Relaxed surfaces of Nb2O2F3 (C2/c)

Miller indices refer to the conventional cell with roughly a = 13.0 Å, b = 5.2 Å, c = 5.7 Å, beta = 110.2°. A slab's termination, or an adsorbate's site, needn't be the most stable one. Unless it was free, the lattice is the bulk crystal's, which may come from another functional.

A (100) slab (24 F, 16 Nb and 16 O atoms), relaxed in r2SCAN:
56
Lattice="5.7209 0 0 0 10.3769 0 0 0 26.9564" pbc="T T F"
F 4.254 5.641 7.531
F 1.394 9.924 7.531
F 2.384 2.511 8.566
F 5.244 2.678 8.566
F 2.219 7.495 8.607
F 5.08 8.071 8.607
Nb 3.954 6.444 9.253
Nb 1.093 9.121 9.253
Nb 3.954 1.303 9.417
Nb 1.093 3.885 9.417
O 5.618 5.354 9.81
O 2.758 10.211 9.81
O 5.588 0.19 9.879
O 2.727 4.998 9.879
O 3.601 7.591 11.004
O 0.741 7.975 11.004
O 3.603 2.415 11.052
O 0.742 2.773 11.052
Nb 5.271 6.532 11.492
Nb 2.411 9.033 11.492
Nb 5.266 1.29 11.579
Nb 2.405 3.899 11.579
F 1.257 0.245 12.223
F 4.118 4.943 12.223
F 1.223 5.442 12.25
F 4.083 10.123 12.25
F 4.933 2.036 13.504
F 2.072 3.152 13.504
F 4.865 7.224 13.451
F 2.004 8.341 13.451
F 2.856 0.253 14.704
F 5.716 4.935 14.704
F 2.821 5.434 14.732
F 5.681 10.132 14.732
Nb 4.532 6.478 15.376
Nb 1.672 9.087 15.376
Nb 4.527 1.344 15.463
Nb 1.667 3.845 15.463
O 0.474 7.605 15.902
O 3.334 7.96 15.902
O 0.475 2.403 15.952
O 3.336 2.785 15.952
O 4.181 0.166 17.145
O 1.32 5.023 17.145
O 4.212 5.378 17.075
O 1.352 10.187 17.075
Nb 0.124 6.492 17.538
Nb 2.984 9.073 17.538
Nb 0.124 1.255 17.702
Nb 2.985 3.933 17.702
F 1.857 2.308 18.348
F 4.717 2.88 18.348
F 1.693 7.701 18.389
F 4.553 7.864 18.389
F 5.548 0.451 19.424
F 2.688 4.737 19.424

A (100) slab with H added as an adsorbate (48 F, 1 H, 32 Nb and 32 O atoms, net moment 1 μB), relaxed in r2SCAN with the first 60 atoms held:
113
Lattice="-11.4418 0 0 -5.7209 -10.3769 0 0 0 26.9564" pbc="T T F"
F -12.908 -4.736 6.281
F -7.188 -4.736 6.281
F -10.048 -0.453 6.281
F -4.327 -0.453 6.281
F -14.779 -7.866 7.316
F -9.058 -7.866 7.316
F -11.919 -7.699 7.316
F -6.198 -7.699 7.316
F -9.223 -2.882 7.357
F -3.502 -2.882 7.357
F -12.083 -2.306 7.357
F -6.362 -2.306 7.357
Nb -13.209 -3.933 8.003
Nb -7.488 -3.933 8.003
Nb -10.349 -1.255 8.003
Nb -4.628 -1.255 8.003
Nb -13.209 -9.073 8.167
Nb -7.488 -9.073 8.167
Nb -10.348 -6.492 8.167
Nb -4.627 -6.492 8.167
O -11.575 -10.186 8.629
O -5.854 -10.186 8.629
O -8.715 -5.379 8.629
O -2.994 -5.379 8.629
O -11.544 -5.022 8.56
O -5.823 -5.022 8.56
O -8.684 -0.166 8.56
O -2.963 -0.166 8.56
O -13.56 -7.962 9.802
O -7.839 -7.962 9.802
O -10.7 -7.604 9.802
O -4.979 -7.604 9.802
O -7.841 -2.786 9.754
O -2.12 -2.786 9.754
O -10.701 -2.402 9.754
O -4.98 -2.402 9.754
Nb -11.891 -3.844 10.242
Nb -6.17 -3.844 10.242
Nb -9.031 -1.344 10.242
Nb -3.31 -1.344 10.242
Nb -11.897 -9.087 10.329
Nb -6.176 -9.087 10.329
Nb -14.757 -6.478 10.329
Nb -9.036 -6.478 10.329
F -15.905 -10.132 10.973
F -10.185 -10.132 10.973
F -13.045 -5.433 10.973
F -7.324 -5.433 10.973
F -10.219 -4.935 11
F -4.498 -4.935 11
F -7.358 -0.254 11
F -1.638 -0.254 11
F -12.298 -3.153 12.201
F -6.577 -3.153 12.201
F -9.437 -2.036 12.201
F -3.716 -2.036 12.201
F -12.23 -8.341 12.254
F -6.509 -8.341 12.254
F -15.09 -7.225 12.254
F -9.369 -7.225 12.254
F -8.567 -10.122 13.439
F -14.311 -10.137 13.474
F -11.439 -5.378 13.499
F -5.7 -5.425 13.451
F -8.609 -4.947 13.48
F -2.845 -4.948 13.471
F -11.456 -0.225 13.477
F -5.757 -0.23 13.473
Nb -12.616 -3.852 14.15
Nb -6.899 -3.893 14.128
Nb -4.056 -1.271 14.111
Nb -12.643 -9.029 14.216
Nb -6.897 -9.028 14.203
Nb -9.761 -6.532 14.215
Nb -4.036 -6.518 14.216
Nb -9.777 -1.318 14.15
O -5.246 -2.752 14.647
O -11.017 -2.726 14.622
O -2.387 -2.424 14.622
O -10.97 -7.961 14.693
O -5.232 -7.957 14.696
O -13.814 -7.579 14.71
O -8.096 -7.593 14.694
O -8.112 -2.432 14.669
O -12.949 -4.962 15.808
O -7.207 -4.996 15.819
O -10.088 -0.209 15.841
O -4.365 -0.173 15.814
O -12.978 -10.213 15.882
O -7.254 -10.187 15.882
O -10.137 -5.351 15.865
O -4.368 -5.314 15.867
Nb -5.58 -3.868 16.286
Nb -8.449 -1.317 16.313
Nb -2.724 -1.282 16.262
Nb -5.569 -9.123 16.44
Nb -8.42 -6.453 16.449
Nb -11.321 -9.113 16.453
Nb -14.163 -6.414 16.464
Nb -11.265 -3.968 16.482
F -12.533 -2.396 16.982
F -15.274 -8.095 17.055
F -9.581 -8.061 17.091
F -12.447 -7.499 17.094
F -6.705 -7.492 17.075
F -3.99 -2.667 17.121
F -9.709 -2.713 17.203
F -6.859 -2.502 17.151
H -11.793 -4.54 18.063
F -11.616 -9.937 18.162
F -5.898 -9.881 18.172
F -3.203 -5.74 18.183
F -8.658 -5.629 18.157

A (100) slab with H added as an adsorbate (48 F, 1 H, 32 Nb and 32 O atoms, net moment 1 μB), relaxed in r2SCAN with the first 60 atoms held:
113
Lattice="-11.4418 0 0 -5.7209 -10.3769 0 0 0 26.9564" pbc="T T F"
F -12.908 -4.736 6.281
F -7.188 -4.736 6.281
F -10.048 -0.453 6.281
F -4.327 -0.453 6.281
F -14.779 -7.866 7.316
F -9.058 -7.866 7.316
F -11.919 -7.699 7.316
F -6.198 -7.699 7.316
F -9.223 -2.882 7.357
F -3.502 -2.882 7.357
F -12.083 -2.306 7.357
F -6.362 -2.306 7.357
Nb -13.209 -3.933 8.003
Nb -7.488 -3.933 8.003
Nb -10.349 -1.255 8.003
Nb -4.628 -1.255 8.003
Nb -13.209 -9.073 8.167
Nb -7.488 -9.073 8.167
Nb -10.348 -6.492 8.167
Nb -4.627 -6.492 8.167
O -11.575 -10.186 8.629
O -5.854 -10.186 8.629
O -8.715 -5.379 8.629
O -2.994 -5.379 8.629
O -11.544 -5.022 8.56
O -5.823 -5.022 8.56
O -8.684 -0.166 8.56
O -2.963 -0.166 8.56
O -13.56 -7.962 9.802
O -7.839 -7.962 9.802
O -10.7 -7.604 9.802
O -4.979 -7.604 9.802
O -7.841 -2.786 9.754
O -2.12 -2.786 9.754
O -10.701 -2.402 9.754
O -4.98 -2.402 9.754
Nb -11.891 -3.844 10.242
Nb -6.17 -3.844 10.242
Nb -9.031 -1.344 10.242
Nb -3.31 -1.344 10.242
Nb -11.897 -9.087 10.329
Nb -6.176 -9.087 10.329
Nb -14.757 -6.478 10.329
Nb -9.036 -6.478 10.329
F -15.905 -10.132 10.973
F -10.185 -10.132 10.973
F -13.045 -5.433 10.973
F -7.324 -5.433 10.973
F -10.219 -4.935 11
F -4.498 -4.935 11
F -7.358 -0.254 11
F -1.638 -0.254 11
F -12.298 -3.153 12.201
F -6.577 -3.153 12.201
F -9.437 -2.036 12.201
F -3.716 -2.036 12.201
F -12.23 -8.341 12.254
F -6.509 -8.341 12.254
F -15.09 -7.225 12.254
F -9.369 -7.225 12.254
F -14.337 -10.101 13.466
F -8.612 -10.087 13.458
F -11.488 -5.462 13.459
F -5.727 -5.494 13.489
F -8.642 -4.933 13.514
F -2.991 -4.89 13.54
F -5.771 -0.253 13.469
F -11.515 -0.243 13.476
Nb -12.648 -3.897 14.124
Nb -9.794 -1.288 14.113
Nb -4.042 -1.29 14.115
Nb -12.627 -9.051 14.204
Nb -6.935 -9.016 14.212
Nb -4.054 -6.561 14.202
Nb -9.787 -6.52 14.209
Nb -6.897 -3.895 14.166
O -10.977 -2.787 14.647
O -2.365 -2.386 14.635
O -10.958 -7.995 14.687
O -5.232 -8.004 14.698
O -13.813 -7.581 14.697
O -8.1 -7.553 14.709
O -5.219 -2.755 14.651
O -8.13 -2.369 14.653
O -13.012 -4.968 15.827
O -10.148 -0.197 15.833
O -4.382 -0.214 15.834
O -13.005 -10.201 15.897
O -7.281 -10.2 15.876
O -10.172 -5.371 15.909
O -7.315 -4.95 15.888
O -4.687 -5.638 16.107
Nb -11.346 -3.883 16.288
Nb -5.715 -3.762 16.292
Nb -8.501 -1.284 16.279
Nb -2.739 -1.308 16.284
Nb -11.308 -9.139 16.434
Nb -5.618 -9.145 16.444
Nb -14.146 -6.485 16.464
Nb -8.488 -6.42 16.457
H -5.35 -6.255 16.495
F -6.602 -7.347 17.05
F -15.307 -8.089 17.11
F -9.56 -8.108 17.071
F -12.407 -7.48 17.059
F -9.784 -2.664 17.138
F -4.004 -2.722 17.089
F -12.607 -2.495 17.151
F -6.994 -2.482 17.201
F -11.633 -9.896 18.175
F -6.059 -9.792 18.2
F -8.832 -5.71 18.214
F -14.366 -5.63 18.168
